Relaxed structures from a DFT study of gaseous MoF2Cl2; name: dichlorodifluoromolybdenum

They can include metastable forms and fragments. An ion may have rearranged or come apart. Learned potentials proposed many of the starting structures.

The neutral form of MoF2Cl2 (2 Cl, 2 F and 1 Mo atoms, triplet), relaxed in ωB97X-D3(BJ):
5
pbc="F F F"
Mo 0.129 0.006 -0.093
F 0.78 -1.471 -0.974
F 1.076 1.557 -0.374
Cl 0.024 -0.418 2.097
Cl -2.009 0.326 -0.656

The cation of MoF2Cl2 (2 Cl, 2 F and 1 Mo atoms, charge +1, doublet), relaxed in ωB97X-D3(BJ):
5
pbc="F F F"
Mo -0.189 -0.023 0.069
F -0.924 -1.628 -0.104
F -0.941 1.408 0.798
Cl 1.647 -0.331 1.145
Cl 0.408 0.573 -1.909

The anion of MoF2Cl2 (2 Cl, 2 F and 1 Mo atoms, charge -1, quartet), relaxed in ωB97X-D3(BJ):
5
pbc="F F F"
Mo -0.062 -0.003 0.043
F 0.405 -1.631 -0.807
F 0.8 1.684 -0.017
Cl 0.714 -0.614 2.232
Cl -1.856 0.563 -1.451
